Relaxed structures: R-3m NaInSe2(10-11) on P-3m1 Pr2O3(01-11)

2 cells of NaInSe2(10-11) on 2 of Pr2O3(01-11), with [01-1-1] along [1-213]; the film is strained by −1.3% and −2.5% in the plane and +1.4% along its normal. The learned potential PET-MAD placed the film on the substrate, for up to three pairs of terminations. DFT then relaxed up to 6 Å on each side of the interface, with the rest of the substrate held and the rest of the film rigid, and the same atoms of each slab alone.

The interface (14 In, 14 Na, 42 O, 28 Pr and 28 Se atoms), relaxed in r2SCAN+rVV10:
126
Lattice="-1.9409 6.9046 0 -7.7636 0 0 0 0 60.48" pbc="T T F"
O -5.823 5.916 7.931
O -1.941 5.916 7.931
Pr -7.766 4.766 8.546
Pr -3.885 4.766 8.546
O -5.821 2.801 8.958
O -1.939 2.801 8.958
Pr -7.764 1.032 9.085
Pr -3.883 1.032 9.085
O -7.762 6.829 9.764
O -3.881 6.829 9.764
O -7.763 4.283 10.826
O -3.881 4.283 10.826
Pr -5.824 3.117 11.479
Pr -1.942 3.117 11.479
O -7.764 1.281 11.676
O -3.882 1.281 11.676
Pr -7.763 6.363 12.046
Pr -3.881 6.363 12.046
O -5.821 5.23 12.704
O -1.939 5.23 12.704
O -5.823 2.6 13.831
O -1.941 2.6 13.831
Pr -7.764 1.487 14.494
Pr -3.882 1.487 14.494
O -7.764 6.547 14.749
O -3.882 6.547 14.749
Pr -5.823 4.702 15.003
Pr -1.941 4.702 15.003
O -7.764 3.59 15.666
O -3.882 3.59 15.666
O -7.764 0.963 16.767
O -3.882 0.963 16.767
Pr -7.764 6.755 17.43
Pr -3.882 6.755 17.43
O -5.823 4.91 17.685
O -1.941 4.91 17.685
Pr -7.764 3.066 17.939
Pr -3.882 3.066 17.939
O -5.823 1.953 18.602
O -1.941 1.953 18.602
O -7.764 6.231 19.704
O -3.882 6.231 19.704
Pr -5.823 5.118 20.367
Pr -1.941 5.118 20.367
O -7.764 3.273 20.621
O -3.882 3.273 20.621
Pr -5.823 1.429 20.876
Pr -1.941 1.429 20.876
O -7.764 0.316 21.539
O -3.882 0.316 21.539
O -5.837 4.529 22.625
O -1.927 4.53 22.627
Pr -7.764 3.438 23.336
Pr -3.882 3.433 23.313
O -5.834 1.601 23.679
O -1.929 1.638 23.682
Pr -5.843 6.642 23.832
Pr -1.923 6.638 23.828
O -3.887 5.509 24.414
O -7.761 5.491 24.543
O -7.743 2.976 25.649
O -3.902 2.977 25.618
O -3.833 0.094 26.242
O -0.059 0.077 26.223
Pr -5.836 1.81 26.237
Pr -1.927 1.839 26.212
Pr -3.882 5.15 26.681
Pr -7.758 4.998 26.832
O -5.736 3.92 27.598
O -2.024 3.927 27.567
Na -3.882 2.744 28.721
Se -5.801 0.315 29.165
Se -1.958 0.271 29.173
In -5.827 5.68 30.226
In -1.936 5.744 30.262
Se -7.782 3.964 30.971
Se -3.866 3.977 31.128
Na -5.852 1.895 31.727
Na -1.914 1.872 31.721
Se -5.831 6.828 32.729
Se -1.935 6.84 32.754
In -7.76 5.071 33.561
In -3.888 5.121 33.645
Se -5.822 3.4 34.468
Se -1.941 3.4 34.468
Na -7.763 1.376 35.308
Na -3.881 1.376 35.308
Se -7.763 6.256 36.148
Se -3.881 6.256 36.148
In -5.822 4.549 37.033
In -1.94 4.549 37.033
Se -7.763 2.841 37.917
Se -3.882 2.841 37.917
Na -5.822 0.817 38.757
Na -1.941 0.817 38.757
Se -5.822 5.697 39.597
Se -1.94 5.697 39.597
In -7.763 3.99 40.481
In -3.881 3.99 40.481
Se -5.822 2.282 41.365
Se -1.941 2.282 41.365
Na -7.763 0.258 42.205
Na -3.882 0.258 42.205
Se -7.763 5.138 43.045
Se -3.881 5.138 43.045
In -5.822 3.43 43.93
In -1.94 3.43 43.93
Se -7.763 1.723 44.814
Se -3.882 1.723 44.814
Na -7.763 6.603 45.654
Na -3.882 6.603 45.654
Se -5.822 4.579 46.494
Se -1.94 4.579 46.494
In -7.761 2.896 47.348
In -3.884 2.898 47.394
Se -1.924 1.105 48.141
Se -5.84 1.115 48.154
Na -5.792 6.022 49.228
Na -1.973 6.05 49.259
Se -3.866 3.923 49.974
Se -7.777 3.967 49.99
In -1.949 2.053 50.634
In -5.791 2.092 50.657
Se -3.878 0.689 51.818
Se -7.741 0.835 51.903
Na -7.808 5.649 52.266

The strained slab of R-3m NaInSe2(10-11) alone (14 In, 14 Na and 28 Se atoms), relaxed in r2SCAN+rVV10:
56
Lattice="-1.9409 6.9046 0 -7.7636 0 0 0 0 38.4" pbc="T T F"
Na -3.843 2.578 7.342
Se -1.949 0.496 7.8
Se -5.816 0.593 7.849
In -5.841 6.13 9.03
In -1.923 6.159 9.05
Se -7.773 4.291 9.706
Se -3.862 4.251 9.679
Na -5.846 2.191 10.431
Na -1.905 2.171 10.408
Se -7.774 0.214 11.534
Se -3.86 0.204 11.524
In -7.756 5.32 12.287
In -3.879 5.326 12.334
Se -5.818 3.637 13.188
Se -1.937 3.637 13.188
Na -7.759 1.612 14.028
Na -3.877 1.612 14.028
Se -7.759 6.493 14.868
Se -3.877 6.493 14.868
In -5.818 4.785 15.753
In -1.936 4.785 15.753
Se -7.759 3.078 16.637
Se -3.877 3.078 16.637
Na -5.818 1.053 17.477
Na -1.937 1.053 17.477
Se -5.818 5.934 18.317
Se -1.937 5.934 18.317
In -7.759 4.226 19.201
In -3.877 4.226 19.201
Se -5.818 2.518 20.085
Se -1.937 2.518 20.085
Na -7.759 0.494 20.925
Na -3.877 0.494 20.925
Se -7.759 5.374 21.765
Se -3.877 5.374 21.765
In -5.818 3.667 22.65
In -1.936 3.667 22.65
Se -7.759 1.959 23.534
Se -3.877 1.959 23.534
Na -7.759 6.84 24.374
Na -3.877 6.84 24.374
Se -5.818 4.815 25.214
Se -1.937 4.815 25.214
In -7.757 3.133 26.068
In -3.88 3.135 26.114
Se -1.92 1.342 26.861
Se -5.836 1.351 26.874
Na -5.788 6.258 27.948
Na -1.969 6.286 27.979
Se -7.773 4.204 28.71
Se -3.862 4.159 28.694
In -5.787 2.328 29.377
In -1.945 2.29 29.354
Se -3.874 0.926 30.538
Se -7.737 1.071 30.623
Na -7.804 5.885 30.986
